Relaxed point defects in Li2CdSiS4 (Pmn21)

Each is one defect in a periodic cell, named by the atoms that it adds and removes. Nearby atoms may have rearranged, and its site needn't be the most stable one. Unless it was free, the lattice is the bulk crystal's, which may come from another functional.

S in place of one Li atom (Cd8Li15S33Si8, charge +2, atomic moments summing to 0.7 μB), relaxed in r2SCAN:
64
Lattice="7.6565 6.8024 -6.3442 7.6565 -6.8024 -6.3442 -7.6565 6.8024 -6.3442" pbc="T T T"
S 7.642 4.711 -16.962
S 5.562 7.968 -16.69
Li 5.688 5.637 -15.975
S 11.569 2.023 -13.781
S 3.621 2.323 -13.801
S 3.855 8.814 -13.808
S 5.993 5.645 -13.549
S 1.777 5.755 -13.456
S 7.559 2.523 -13.338
S 1.822 1.609 -13.081
Li 9.535 1.206 -12.767
Li 5.795 7.948 -12.786
Li 5.704 1.107 -12.678
Li 13.491 1.068 -12.742
Si 7.654 4.562 -12.741
Si 0.094 4.776 -12.668
Li 1.889 8.072 -12.698
Cd 3.912 4.708 -12.537
S 7.657 -2.004 -10.61
S 0.058 4.708 -10.578
S 7.636 4.704 -10.626
S 9.793 1.181 -10.352
S 5.478 7.867 -10.364
S 11.421 -2.546 -10.254
S 5.53 1.161 -10.291
S 2.102 7.975 -10.291
S 3.883 -2.602 -10.171
S -2.166 7.977 -10.196
S 2.117 1.127 -10.123
S 3.811 4.232 -10.082
Li 1.969 -1.281 -9.597
Li 5.702 -1.15 -9.561
Li 9.601 -1.094 -9.564
Si 11.499 2.189 -9.581
Cd 7.685 2.406 -9.552
Li -1.944 5.611 -9.562
Si 3.831 8.976 -9.559
Si 3.867 2.19 -9.489
Cd -0.046 2.398 -9.489
Li 5.735 5.597 -9.525
Li 1.961 5.687 -9.52
Cd 0.021 9.255 -9.534
S 3.828 2.055 -7.375
S 7.782 -4.085 -7.232
S 1.723 -1.252 -7.17
S -5.91 5.39 -7.196
S -1.735 5.645 -7.157
S 5.977 -1.258 -7.137
S 5.988 5.606 -7.147
S 1.693 5.694 -7.147
S 7.586 2.471 -6.993
S 0.008 2.605 -6.952
Li 1.853 1.079 -6.461
Cd 3.811 4.434 -6.486
Cd 3.803 -2.503 -6.36
Cd -3.762 4.281 -6.372
Si 7.65 4.504 -6.39
Si -0.004 4.668 -6.395
Li 5.746 1.077 -6.323
S 2.077 1.089 -3.989
S 3.861 -2.573 -3.831
Cd -0.087 2.392 -3.673
Si 3.735 2.232 -3.403
Li 1.943 -1.263 -3.244

S in place of one Cd atom (Cd7Li16S33Si8, charge +2), loosely relaxed in r2SCAN:
64
Lattice="7.6565 6.8024 -6.3442 7.6565 -6.8024 -6.3442 -7.6565 6.8024 -6.3442" pbc="T T T"
S 7.652 4.783 -16.958
S 5.408 8.018 -16.656
Li 5.692 5.654 -15.937
S 3.821 2.036 -13.81
S 11.495 2.038 -13.822
S 3.796 8.907 -13.759
S 5.955 5.63 -13.537
S 7.659 2.58 -13.347
S 1.697 5.539 -13.313
Si 7.66 4.617 -12.754
Li 5.713 7.893 -12.833
Li 1.923 1.127 -12.734
Li 13.381 1.125 -12.722
Li 5.785 1.215 -12.722
Li 9.535 1.222 -12.717
Cd 3.931 4.309 -12.744
Li 1.836 7.987 -12.748
S 7.659 4.787 -10.636
S 0.023 4.401 -10.422
S 5.506 7.965 -10.405
S 5.568 1.138 -10.276
S 9.712 1.134 -10.275
S 2.224 1.259 -10.293
S -2.092 7.998 -10.337
S 2.093 8.009 -10.348
S 3.86 -2.539 -10.158
S 3.906 4.27 -10.182
S 11.456 -2.549 -10.147
Li 1.956 -1.162 -9.59
S 0.039 2.494 -9.589
Cd 7.65 2.508 -9.574
Li -2.081 5.692 -9.58
Li 2.091 5.719 -9.571
Li 5.742 5.696 -9.562
Si 3.819 9.013 -9.598
Cd -0.001 9.291 -9.555
Li 5.782 -1.218 -9.526
Li 9.535 -1.217 -9.531
Si 11.376 2.234 -9.53
Si 3.937 2.267 -9.512
S 0.015 2.669 -7.477
S 3.861 2.123 -7.403
S 1.711 -1.174 -7.191
S -1.747 5.706 -7.198
S 1.761 5.714 -7.192
S -5.943 5.664 -7.139
S 5.954 5.668 -7.148
S 7.653 -4.381 -7.019
S 5.968 -1.262 -6.958
S 7.654 2.603 -7.022
Li 1.955 1.087 -6.471
Si 0.008 4.788 -6.536
Cd 3.734 -2.5 -6.395
Si 7.662 -2.381 -6.447
Li 5.82 1.187 -6.392
Cd -3.867 4.399 -6.355
Si 7.659 4.63 -6.389
Cd 3.882 4.42 -6.339
S 0.003 4.53 -4.449
S 2.152 1.151 -4.047
S 3.756 -2.555 -3.841
Cd 0.001 2.234 -3.256
Li 1.927 -1.124 -3.211
Si 3.839 2.201 -3.244

S in place of one Cd atom (Cd7Li16S33Si8, charge +1, atomic moments summing to 0.7 μB), loosely relaxed in r2SCAN:
64
Lattice="7.6565 6.8024 -6.3442 7.6565 -6.8024 -6.3442 -7.6565 6.8024 -6.3442" pbc="T T T"
S 7.653 4.757 -16.963
S 5.433 7.935 -16.669
Li 5.694 5.655 -15.94
S 3.812 2.039 -13.821
S 11.501 2.05 -13.818
S 3.783 8.897 -13.778
S 5.942 5.613 -13.529
S 7.666 2.575 -13.359
S 1.689 5.568 -13.376
Li 1.905 1.116 -12.751
Cd 3.881 4.32 -12.753
Si 7.654 4.609 -12.754
Li 5.683 7.886 -12.832
Li 13.388 1.121 -12.689
Li 5.777 1.239 -12.696
Li 9.546 1.203 -12.719
Li 1.845 7.975 -12.748
S 7.647 4.781 -10.634
S -0.018 4.608 -10.466
S 2.3 1.113 -10.37
S 5.529 7.965 -10.389
S 9.715 1.141 -10.29
S 5.648 1.157 -10.265
S -2.11 7.971 -10.34
S 2.11 7.989 -10.34
S 3.852 -2.553 -10.175
S 11.467 -2.563 -10.178
S 3.868 4.219 -10.201
Li 1.953 -1.18 -9.579
Si 3.931 2.193 -9.561
Si 11.441 2.17 -9.569
Li 2.045 5.683 -9.582
Li 5.704 5.661 -9.582
Si 3.832 9.006 -9.594
Cd -0.006 9.259 -9.572
Li 5.763 -1.189 -9.548
Li 9.563 -1.19 -9.547
Cd 7.704 2.508 -9.548
S 0.327 2.719 -9.48
Li -2.084 5.671 -9.527
S 3.817 2.085 -7.438
S -0.111 2.721 -7.36
S 1.703 -1.165 -7.175
S -5.951 5.637 -7.166
S 5.954 5.649 -7.162
S 1.752 5.693 -7.178
S -1.738 5.744 -7.138
S 7.645 -4.33 -6.981
S 5.953 -1.227 -7.021
S 7.641 2.58 -7.002
Li 1.865 1.137 -6.477
Si 0.005 4.765 -6.476
Cd 3.758 -2.478 -6.387
Si 7.648 -2.318 -6.41
Li 5.774 1.177 -6.407
Cd -3.852 4.393 -6.383
Cd 3.875 4.388 -6.379
Si 7.656 4.614 -6.395
S 0.006 4.593 -4.37
S 2.127 1.158 -4.04
S 3.782 -2.589 -3.844
Si 3.829 2.197 -3.255
Li 1.943 -1.149 -3.243
Cd 0.001 2.298 -3.211

Li in place of one S atom (Cd8Li17S31Si8, charge +1), relaxed in r2SCAN:
64
Lattice="7.6565 6.8024 -6.3442 7.6565 -6.8024 -6.3442 -7.6565 6.8024 -6.3442" pbc="T T T"
S 7.592 4.717 -17.015
S 5.535 7.994 -16.683
Li 5.683 5.668 -15.919
S 3.762 2.022 -13.817
S 11.444 2.017 -13.849
S 3.761 8.818 -13.789
S 5.923 5.6 -13.483
S 7.606 2.516 -13.396
S 1.604 5.49 -13.198
Li 5.799 7.981 -12.879
Li 1.834 1.084 -12.762
Li 13.409 1.08 -12.751
Si 7.645 4.551 -12.795
Li 9.462 1.141 -12.715
Li 5.709 1.175 -12.718
Cd 3.833 4.318 -12.747
Li 1.808 7.902 -12.742
Si -0.073 4.31 -12.491
S 7.742 4.633 -10.671
S 5.448 7.91 -10.375
S -2.16 7.974 -10.362
S 9.747 1.062 -10.296
S 5.454 1.159 -10.296
S 2.008 1.306 -10.346
S 2.072 7.925 -10.306
S 3.783 -2.55 -10.236
S 11.416 -2.559 -10.133
Cd -0.135 2.924 -10.097
S 3.784 4.298 -10.143
Li 1.62 5.426 -9.897
Li 1.87 -1.065 -9.668
Li 5.853 5.516 -9.712
Si 11.451 2.137 -9.573
Si 3.749 2.219 -9.554
Cd 7.628 2.345 -9.587
Si 3.782 9.039 -9.64
Cd -0.061 9.24 -9.594
Li 5.717 -1.207 -9.499
Li -2.164 5.712 -9.538
Li 9.484 -1.243 -9.402
Li 3.693 6.521 -8.509
S 3.767 2.028 -7.435
S -0.079 2.662 -7.378
S 1.672 5.646 -7.289
S 1.673 -1.212 -7.233
S -6.03 5.591 -7.199
S 5.827 5.563 -7.205
S -1.772 5.693 -7.184
S 7.611 -4.4 -7.122
S 7.589 2.515 -7.032
S 5.939 -1.33 -6.948
Li 1.726 1.17 -6.569
Cd -3.879 4.355 -6.478
Si -0.063 4.592 -6.53
Cd 3.73 -2.452 -6.391
Li 5.725 1.074 -6.433
Si 7.582 4.553 -6.445
Cd 3.711 4.278 -6.313
S -0.033 4.661 -4.397
S 2.097 1.15 -4.086
S 3.786 -2.622 -3.845
Li 1.942 -1.142 -3.265
Cd -0.038 2.359 -3.325
Si 3.772 2.182 -3.249

Li in place of one S atom (Cd8Li17S31Si8, charge +3), relaxed in r2SCAN:
64
Lattice="7.6565 6.8024 -6.3442 7.6565 -6.8024 -6.3442 -7.6565 6.8024 -6.3442" pbc="T T T"
S 7.654 4.845 -16.968
S 5.352 7.839 -16.706
Li 5.702 5.608 -15.837
S 11.498 2.089 -13.806
S 3.85 8.886 -13.769
S 3.837 2.037 -13.723
S 5.973 5.687 -13.474
S 7.612 2.612 -13.353
S 1.757 5.661 -13.297
Cd 3.961 4.331 -12.767
Li 5.783 7.943 -12.75
Li 1.823 8.113 -12.78
Li 1.908 1.169 -12.661
Li 13.401 1.22 -12.739
Si 7.672 4.643 -12.716
Li 5.788 1.234 -12.625
Li 9.569 1.582 -12.605
Si 0.012 4.607 -12.627
Li 2.102 5.835 -10.821
S 7.653 -2.101 -10.576
S 7.651 4.796 -10.598
S 0.038 4.701 -10.467
S 9.669 1.191 -10.257
S -2.119 8.03 -10.305
S 2.099 8.122 -10.343
S 5.544 8.056 -10.35
S 3.863 -2.477 -10.156
S 2.107 1.214 -10.232
S 5.558 1.166 -10.218
S 11.44 -2.552 -10.081
S 3.839 4.268 -10.137
Cd -0.235 2.248 -9.867
Si 3.866 2.211 -9.558
Li -1.984 5.679 -9.613
Li 5.709 5.743 -9.607
Si 3.834 9.081 -9.578
Cd -0.018 9.337 -9.565
Li 1.956 -1.133 -9.525
Si 11.409 2.204 -9.549
Cd 7.626 2.544 -9.51
Si -3.836 8.991 -9.496
Li 5.712 -1.132 -9.441
Li 9.651 -1.06 -9.407
Li 1.876 3.791 -8.617
S 3.661 2.23 -7.414
S -5.906 5.711 -7.182
S 6.031 5.768 -7.197
S 1.729 -1.148 -7.125
S 0.075 2.674 -7.137
S -1.775 5.685 -7.106
S 5.987 -1.155 -7.044
S 7.561 2.668 -6.965
S 7.678 -4.225 -6.887
Cd 3.833 -2.415 -6.398
Li 5.699 1.148 -6.39
Si 7.713 4.719 -6.402
Li 1.856 1.092 -6.274
Cd -4.002 4.344 -6.335
Si -0.573 4.356 -6.154
Cd 4.562 4.141 -6.08
S 2.112 1.172 -3.906
S 3.844 -2.584 -3.843
Li 1.983 -1.167 -3.256
Cd 0.009 2.332 -3.077

Li in place of one S atom (Cd8Li17S31Si8, charge -1), loosely relaxed in r2SCAN:
64
Lattice="7.6565 6.8024 -6.3442 7.6565 -6.8024 -6.3442 -7.6565 6.8024 -6.3442" pbc="T T T"
S 7.653 4.794 -16.943
S 5.414 8.003 -16.762
Li 5.68 5.741 -15.911
S 11.486 2.048 -13.809
S 3.871 2.074 -13.808
S 3.937 8.875 -13.824
S 5.937 5.629 -13.468
S 7.665 2.562 -13.357
S 1.685 5.627 -13.37
Li 6.058 8.066 -12.884
Li 5.808 0.997 -12.772
Li 1.877 1.205 -12.803
Li 13.441 1.157 -12.771
Li 9.528 1.077 -12.744
Cd 3.825 4.361 -12.705
Si 7.656 4.599 -12.742
Li 1.961 7.963 -12.718
Si -0.032 4.584 -12.604
S 7.664 4.774 -10.616
S 7.6 -1.869 -10.488
S 2.314 1.045 -10.473
S -0.06 4.596 -10.509
S 5.584 8.034 -10.379
S -2.127 8.113 -10.381
S 5.63 1.194 -10.295
S 9.648 1.17 -10.28
S 2.13 7.933 -10.299
S 3.803 -2.575 -10.189
S 11.458 -2.482 -10.176
S 3.836 4.224 -10.164
Li -1.908 5.874 -9.694
Si 11.394 2.14 -9.625
Si 3.861 2.162 -9.615
Li 5.697 5.696 -9.61
Si 3.845 8.993 -9.592
Cd 0.048 9.274 -9.573
Li 1.986 -1.16 -9.548
Li 5.64 -1.112 -9.475
Li 9.565 -1.138 -9.455
Cd 7.631 2.506 -9.507
Li 1.876 5.54 -9.5
Li -1.617 3.438 -8.923
Cd 0.285 1.511 -8.702
S 3.765 2.057 -7.471
S -1.675 5.432 -7.241
S 5.946 5.618 -7.165
S -5.961 5.653 -7.168
S 1.734 -1.171 -7.108
S 5.928 -1.16 -7.052
S 1.665 5.576 -7.095
S 7.64 -4.225 -6.99
S 7.7 2.58 -6.955
Cd 3.835 -2.468 -6.373
Li 5.752 1.199 -6.45
Li 1.765 1.255 -6.384
Cd -3.845 4.418 -6.404
Cd 3.784 4.403 -6.429
Si 7.658 4.629 -6.382
Si 0.047 4.27 -6.258
S 2.075 1.276 -3.969
S 3.803 -2.572 -3.805
Li 1.947 -1.075 -3.251
Si 3.809 2.289 -3.235
Cd -0.039 2.642 -3.18

Li in place of one S atom (Cd8Li17S31Si8, charge -3), relaxed in r2SCAN:
64
Lattice="7.6565 6.8024 -6.3442 7.6565 -6.8024 -6.3442 -7.6565 6.8024 -6.3442" pbc="T T T"
S 7.716 4.819 -16.894
S 5.44 7.951 -16.859
Li 5.712 5.749 -15.969
Si 3.924 9.011 -15.925
S 3.81 2.049 -13.849
S 4.135 8.97 -13.752
S 11.379 2.177 -13.667
S 5.909 5.5 -13.527
S 1.739 5.721 -13.387
S 7.655 2.544 -13.234
Li 1.748 1.273 -12.916
Li 13.494 1.299 -12.938
Cd 3.746 4.304 -12.758
Si 7.655 4.592 -12.708
Li 2.045 8.051 -12.687
Si 0.029 11.432 -12.672
Li 5.699 1.239 -12.603
Li 9.563 1.191 -12.519
Li 5.649 7.497 -12.333
S 7.76 -1.817 -10.629
S 2.458 0.953 -10.597
S 0.026 4.495 -10.608
S 7.657 4.807 -10.583
S -2.007 8.004 -10.317
S 1.942 8.021 -10.251
S 3.888 -2.658 -10.151
S 11.553 -2.571 -10.217
S 5.728 1.169 -10.173
S 3.836 4.152 -10.205
S 9.781 1.201 -10.105
S 5.245 7.687 -10.028
Li 2.074 -1.177 -9.556
Si 3.908 2.108 -9.614
Li -1.814 5.632 -9.57
Li 1.888 5.605 -9.596
Li 5.822 -1.262 -9.476
Li 9.654 -1.219 -9.457
Cd 7.734 2.528 -9.467
Li 5.655 5.47 -9.441
Si 3.695 8.921 -9.449
Cd -0.056 9.33 -9.448
Cd 0.345 1.973 -9.147
S 3.722 2.053 -7.477
S 7.652 -4.105 -7.309
Li -1.109 2.749 -7.268
S -1.735 5.885 -7.157
S 1.819 5.869 -7.188
S 1.701 -1.206 -7.142
S 5.974 -1.077 -7.056
S -5.939 5.639 -7.14
S 5.96 5.606 -7.075
S 7.718 2.588 -6.909
Li 1.534 1.196 -6.653
Si 7.673 -2.248 -6.363
Li 5.738 1.228 -6.39
Cd 3.726 4.405 -6.434
Si 0.074 4.706 -6.449
Cd 3.884 -2.32 -6.319
Cd -3.725 4.556 -6.348
Cd -0.166 2.301 -4.789
S 2.279 1.137 -4.141
S 3.841 -2.526 -3.769
Si 3.873 2.172 -3.295
Li 1.978 -1.051 -3.234

Li in place of one S atom (Cd8Li17S31Si8, charge +2, atomic moments summing to 0.4 μB), relaxed in r2SCAN:
64
Lattice="7.6565 6.8024 -6.3442 7.6565 -6.8024 -6.3442 -7.6565 6.8024 -6.3442" pbc="T T T"
S 7.647 4.828 -16.954
S 5.384 7.872 -16.707
Li 5.7 5.641 -15.821
S 11.467 2.076 -13.79
S 3.82 8.883 -13.773
S 3.821 2.055 -13.724
S 5.96 5.704 -13.443
S 7.595 2.616 -13.343
S 1.738 5.661 -13.298
Li 1.82 8.107 -12.761
Li 1.881 1.157 -12.693
Li 5.772 1.18 -12.668
Li 13.405 1.226 -12.746
Cd 3.938 4.347 -12.748
Si -0.011 4.588 -12.651
Si 7.659 4.646 -12.704
Li 5.781 8.014 -12.734
Si 0.075 11.499 -12.734
Li 9.525 1.469 -12.642
Li 2.046 5.809 -10.794
S 7.683 -2.062 -10.597
S 7.647 4.785 -10.584
S -0.008 4.68 -10.501
S 2.105 1.194 -10.262
S 9.691 1.187 -10.272
S -2.139 8.029 -10.315
S 5.522 8.022 -10.326
S 2.077 8.103 -10.323
S 5.544 1.184 -10.239
S 3.853 -2.501 -10.146
S 11.452 -2.543 -10.074
S 3.796 4.27 -10.107
Cd -0.2 2.258 -9.717
Si 3.839 2.204 -9.561
Li -1.982 5.69 -9.555
Li 5.695 5.717 -9.59
Si 3.823 9.062 -9.568
Cd -0.041 9.32 -9.552
Li 5.738 -1.155 -9.516
Li 1.961 -1.143 -9.529
Si 11.422 2.211 -9.55
Cd 7.634 2.513 -9.518
Li 9.583 -1.094 -9.45
Li 1.852 3.858 -8.383
S 3.683 2.194 -7.41
S 6.046 5.752 -7.181
S 5.969 -1.169 -7.088
S 1.715 -1.146 -7.119
S 0.03 2.615 -7.116
S -5.871 5.665 -7.147
S -1.749 5.691 -7.126
S 7.668 -4.229 -6.952
S 7.557 2.649 -6.965
Cd 3.824 -2.42 -6.394
Li 5.702 1.123 -6.397
Si -0.123 4.604 -6.352
Li 1.812 1.126 -6.3
Cd -3.831 4.371 -6.349
Cd 4.547 4.133 -6.083
S 2.099 1.182 -3.912
S 3.834 -2.573 -3.842
Li 1.974 -1.153 -3.229
Si 3.805 2.196 -3.155
Cd -0.021 2.424 -3.171

Li in place of one S atom (Cd8Li17S31Si8, charge -2, atomic moments summing to 0.5 μB), relaxed in r2SCAN:
64
Lattice="7.6565 6.8024 -6.3442 7.6565 -6.8024 -6.3442 -7.6565 6.8024 -6.3442" pbc="T T T"
S 7.698 4.764 -16.931
S 5.476 7.94 -16.805
Li 5.71 5.696 -15.978
Si 3.92 9.01 -15.931
S 3.833 1.991 -13.831
S 11.478 2.121 -13.726
S 4.065 8.96 -13.75
S 5.919 5.446 -13.545
S 1.757 5.697 -13.36
S 7.703 2.492 -13.288
Li 1.747 1.278 -12.879
Li 13.565 1.296 -12.858
Li 5.769 1.097 -12.711
Cd 3.756 4.262 -12.732
Si 7.666 4.537 -12.73
Li 2.002 8.02 -12.69
Li 9.627 1.18 -12.572
Li 5.697 7.559 -12.576
S 0.026 4.451 -10.617
S 7.652 4.729 -10.608
S 2.297 1.048 -10.51
S 7.741 -1.574 -10.423
S 5.616 1.17 -10.261
S -2.043 7.956 -10.304
S 2.044 7.966 -10.256
S 11.533 -2.596 -10.206
S 3.832 4.202 -10.181
S 5.413 7.856 -10.227
S 3.851 -2.605 -10.142
S 9.8 1.197 -10.148
Li 2.005 -1.145 -9.551
Si 3.846 2.15 -9.613
Li -1.803 5.589 -9.616
Li 1.857 5.55 -9.566
Cd 7.681 2.43 -9.514
Li 5.693 5.582 -9.52
Si 3.776 8.952 -9.505
Cd -0.013 9.261 -9.511
Li 5.696 -1.16 -9.419
Li 9.749 -1.16 -9.389
Cd 0.22 2.028 -9.013
S 3.737 2.045 -7.472
S 7.673 -4.117 -7.347
Li -1.331 3.164 -7.322
S -5.966 5.66 -7.17
S 1.702 -1.212 -7.133
S -1.665 5.594 -7.14
S 5.964 5.631 -7.115
S 1.818 5.779 -7.119
S 5.976 -1.094 -7.035
S 7.699 2.573 -6.952
Li 1.587 1.224 -6.636
Si 7.683 -2.271 -6.377
Li 5.742 1.205 -6.378
Cd 3.814 4.375 -6.427
Si 7.67 4.615 -6.369
Cd 3.884 -2.368 -6.349
Cd -3.861 4.525 -6.322
Si 0.176 4.716 -6.15
Cd -0.071 2.52 -4.588
S 2.206 1.157 -4.119
S 3.847 -2.532 -3.788
Li 1.951 -1.093 -3.273
Si 3.853 2.156 -3.274

Li in place of one Si atom (Cd8Li17S32Si7, charge -3), loosely relaxed in r2SCAN:
64
Lattice="7.6565 6.8024 -6.3442 7.6565 -6.8024 -6.3442 -7.6565 6.8024 -6.3442" pbc="T T T"
S 7.655 4.706 -16.946
S 5.52 7.977 -16.701
Li 5.692 5.657 -15.954
S 3.81 2.111 -13.802
S 11.501 2.111 -13.803
S 3.811 8.871 -13.794
S 5.942 5.588 -13.516
S 1.706 5.651 -13.402
S 7.656 2.537 -13.318
Li 5.717 1.082 -12.754
Li 9.594 1.081 -12.754
Li 1.872 1.15 -12.78
Li 13.439 1.151 -12.779
Li 5.803 7.935 -12.78
Li 1.878 7.992 -12.756
Cd 3.818 4.376 -12.744
Si 7.655 4.581 -12.748
S -0.001 4.65 -10.581
S 7.656 4.73 -10.617
S 7.655 -1.895 -10.448
S 2.135 1.174 -10.357
S -2.12 8.007 -10.359
S 2.118 8.006 -10.359
S 5.538 1.141 -10.303
S 9.773 1.141 -10.303
S 5.531 7.969 -10.314
S 3.824 -2.558 -10.199
S 11.486 -2.558 -10.2
S 3.868 4.217 -10.209
Li 1.963 -1.145 -9.609
Si 3.836 2.184 -9.571
Si 11.475 2.184 -9.571
Cd 7.656 2.386 -9.599
Li -1.985 5.651 -9.577
Li 1.984 5.65 -9.578
Si 3.834 9.018 -9.586
Li 5.743 -1.199 -9.496
Li 9.568 -1.199 -9.496
Li 5.695 5.665 -9.535
Cd -0.001 9.186 -9.528
Cd -0.001 2.389 -9.337
S 3.843 2.07 -7.45
S -1.87 5.803 -7.315
S 1.869 5.802 -7.316
S 1.713 -1.214 -7.172
S 7.655 -4.247 -7.054
S 5.949 -1.151 -7.058
S -5.944 5.607 -7.12
S 5.942 5.607 -7.12
S 7.655 2.566 -7.027
S -0.001 2.335 -6.941
Cd 3.635 4.448 -6.45
Cd 3.836 -2.427 -6.399
Si 7.656 -2.245 -6.35
Li 1.852 1.133 -6.436
Li 5.776 1.189 -6.412
Cd -3.636 4.446 -6.45
Si 7.656 4.607 -6.396
Li 0 4.654 -6.442
S 2.124 1.166 -3.971
S 3.787 -2.585 -3.864
Cd -0.001 2.638 -3.386
Li 1.96 -1.137 -3.191
Si 3.82 2.216 -3.241

Cd in place of one S atom (Cd9Li16S31Si8, charge +2), relaxed in r2SCAN:
64
Lattice="7.6565 6.8024 -6.3442 7.6565 -6.8024 -6.3442 -7.6565 6.8024 -6.3442" pbc="T T T"
S 7.677 4.749 -16.923
S 5.501 7.938 -16.628
Li 5.731 5.662 -15.846
S 3.826 2.028 -13.757
S 11.517 2.004 -13.679
S 3.812 8.84 -13.729
S 1.749 5.608 -13.387
S 5.981 5.689 -13.44
S 7.58 2.581 -13.336
Li 1.815 8.002 -12.762
Li 5.753 1.131 -12.671
Li 1.867 1.153 -12.729
Li 13.494 1.173 -12.665
Cd 3.996 4.295 -12.743
Si 7.667 4.619 -12.696
Li 5.772 8 -12.693
Si 0.075 11.43 -12.703
Li 9.558 1.74 -12.461
Li 2.044 5.63 -11.038
S 7.726 -1.989 -10.735
S -0.066 4.711 -10.604
S 7.659 4.714 -10.575
S 2.102 1.171 -10.306
S 5.5 1.214 -10.263
S 5.517 7.939 -10.274
S -2.164 7.969 -10.345
S 9.741 1.135 -10.219
S 3.753 -2.675 -10.14
S 11.494 -2.563 -10.105
S 3.764 4.296 -10.087
S 2.043 7.805 -10.03
Li 5.683 -1.185 -9.662
Cd -0.038 2.361 -9.574
Li 5.726 5.632 -9.555
Li -2.044 5.652 -9.585
Li 9.62 -1.158 -9.516
Li 1.96 -1.148 -9.511
Si 3.776 2.219 -9.532
Si 11.468 2.18 -9.511
Cd 7.634 2.429 -9.5
Si 3.844 8.934 -9.451
Cd -0.122 9.273 -9.544
Cd 1.636 5.855 -8.177
S 3.729 2.077 -7.401
S 5.959 -1.182 -7.21
S -1.761 5.653 -7.173
S 7.665 -4.241 -7.054
S 1.735 -1.188 -7.099
S -5.882 5.628 -7.113
S 6.044 5.691 -7.141
S -0.011 2.58 -7.037
S 7.601 2.583 -6.941
Si -0.011 4.632 -6.511
Cd 3.874 -2.416 -6.375
Si 7.621 -2.233 -6.409
Li 5.72 1.092 -6.435
Cd -3.812 4.339 -6.361
Li 1.814 1.135 -6.34
Cd 4.389 4.117 -6.183
S 2.083 1.173 -3.936
S 3.792 -2.602 -3.821
Cd -0.02 2.498 -3.289
Li 1.946 -1.157 -3.2
Si 3.796 2.178 -3.19

Cd in place of one S atom (Cd9Li16S31Si8, charge +4), loosely relaxed in r2SCAN:
64
Lattice="7.6565 6.8024 -6.3442 7.6565 -6.8024 -6.3442 -7.6565 6.8024 -6.3442" pbc="T T T"
S 7.674 4.944 -16.988
S 5.481 7.938 -16.6
Li 5.697 5.677 -15.848
Si 3.826 9.006 -15.815
S 3.868 1.92 -13.735
S 11.404 1.985 -13.703
S 3.96 8.898 -13.685
S 5.991 5.692 -13.474
S 7.617 2.63 -13.42
S 1.8 5.481 -13.442
Li 1.808 7.916 -13.336
Li 1.899 1.165 -12.669
Cd 4.108 4.185 -12.741
Si 7.689 4.65 -12.727
Li 13.356 1.154 -12.64
Li 5.836 1.278 -12.594
Li 5.832 7.909 -12.61
Li 9.511 1.811 -12.328
Li 2.213 5.661 -11.126
S -0.003 4.702 -10.583
S 7.65 4.733 -10.608
S 7.63 -2.212 -10.469
S 2.06 8.048 -10.353
S 2.138 1.122 -10.287
S 5.53 1.163 -10.253
S -2.075 7.918 -10.296
S 3.816 4.236 -10.154
S 5.51 7.934 -10.232
S 3.808 -2.602 -10.098
S 11.54 -2.64 -10.104
S 9.711 1.152 -10.067
Cd -0.004 2.298 -9.701
Li -2.06 5.584 -9.554
Li 5.688 5.606 -9.586
Cd -0.188 9.515 -9.634
Li 9.699 -1.201 -9.536
Li 1.973 -1.135 -9.46
Li 5.641 -1.121 -9.523
Si 3.806 2.198 -9.541
Cd 7.554 2.497 -9.482
Si -3.807 8.913 -9.502
Si 3.847 8.977 -9.453
Cd 0.846 6.522 -8.859
S 3.754 2.038 -7.411
S -5.984 5.72 -7.213
S 5.914 5.724 -7.183
S -0.88 5.94 -7.168
S 1.774 -1.174 -7.091
S 5.982 -1.197 -7.147
S 0.104 2.529 -7.049
S 7.62 -4.304 -6.866
S 7.591 2.665 -6.922
Cd 3.882 -2.443 -6.369
Si 7.658 -2.248 -6.415
Li 5.751 1.085 -6.416
Si 7.627 4.741 -6.423
Li 1.922 1.051 -6.271
Cd 4.415 4.038 -6.185
Cd -4.465 4.101 -6.16
Si -0.21 4.287 -6.119
S 2.135 1.119 -3.913
S 3.799 -2.598 -3.804
Li 1.948 -1.195 -3.271
Cd 0.02 2.214 -3.035

Cd in place of one S atom (Cd9Li16S31Si8, charge -2), loosely relaxed in r2SCAN:
64
Lattice="7.6565 6.8024 -6.3442 7.6565 -6.8024 -6.3442 -7.6565 6.8024 -6.3442" pbc="T T T"
S 7.661 4.781 -16.91
S 5.421 7.898 -16.929
Li 5.654 5.686 -15.979
Si 3.946 9.012 -15.924
S 3.789 2.11 -13.807
S 4.167 8.961 -13.772
S 11.379 2.15 -13.721
S 5.899 5.507 -13.529
S 1.702 5.748 -13.45
S 7.635 2.523 -13.259
Li 1.717 1.263 -13.003
Li 13.488 1.258 -13.047
Cd 3.714 4.376 -12.737
Si 7.634 4.565 -12.727
Li 2.037 8.077 -12.747
Li 5.658 1.358 -12.568
Li 9.555 1.237 -12.53
Li 5.693 7.554 -12.39
S -0.016 4.436 -10.734
S 7.658 -1.654 -10.59
S 2.293 1.027 -10.583
S 7.645 4.777 -10.602
S -2.048 8.001 -10.326
S 1.966 7.994 -10.302
S 3.858 -2.65 -10.207
S 11.469 -2.59 -10.23
S 5.58 1.223 -10.169
S 3.744 4.217 -10.18
S 9.792 1.225 -10.123
S 5.299 7.731 -10.081
Li 2.022 -1.184 -9.613
Si 3.77 2.174 -9.592
Li -1.803 5.622 -9.579
Li 1.782 5.601 -9.611
Li 5.672 -1.168 -9.493
Li 9.64 -1.167 -9.494
Cd 0.082 1.997 -9.527
Cd 7.681 2.482 -9.488
Li 5.641 5.475 -9.481
Si 3.699 8.934 -9.503
Cd -0.048 9.285 -9.475
S 7.619 -4.086 -7.471
S 3.608 2.099 -7.454
S 1.694 -1.268 -7.184
S 1.721 5.921 -7.187
S -1.812 6.038 -7.156
S 5.92 -1.052 -7.103
S -5.969 5.617 -7.134
S 5.922 5.58 -7.106
Cd -0.268 2.523 -7.035
S 7.679 2.563 -6.933
Si 7.635 -2.221 -6.495
Li 5.672 1.265 -6.413
Cd -3.716 4.524 -6.421
Cd 3.654 4.457 -6.44
Si -0.079 4.945 -6.397
Cd 3.88 -2.366 -6.347
Li 1.776 0.934 -6.332
Si 7.647 4.602 -6.345
Cd -0.11 2.433 -4.262
S 2.245 1.06 -3.965
S 3.884 -2.538 -3.796
Li 1.979 -1.182 -3.195
Si 3.861 2.171 -3.246
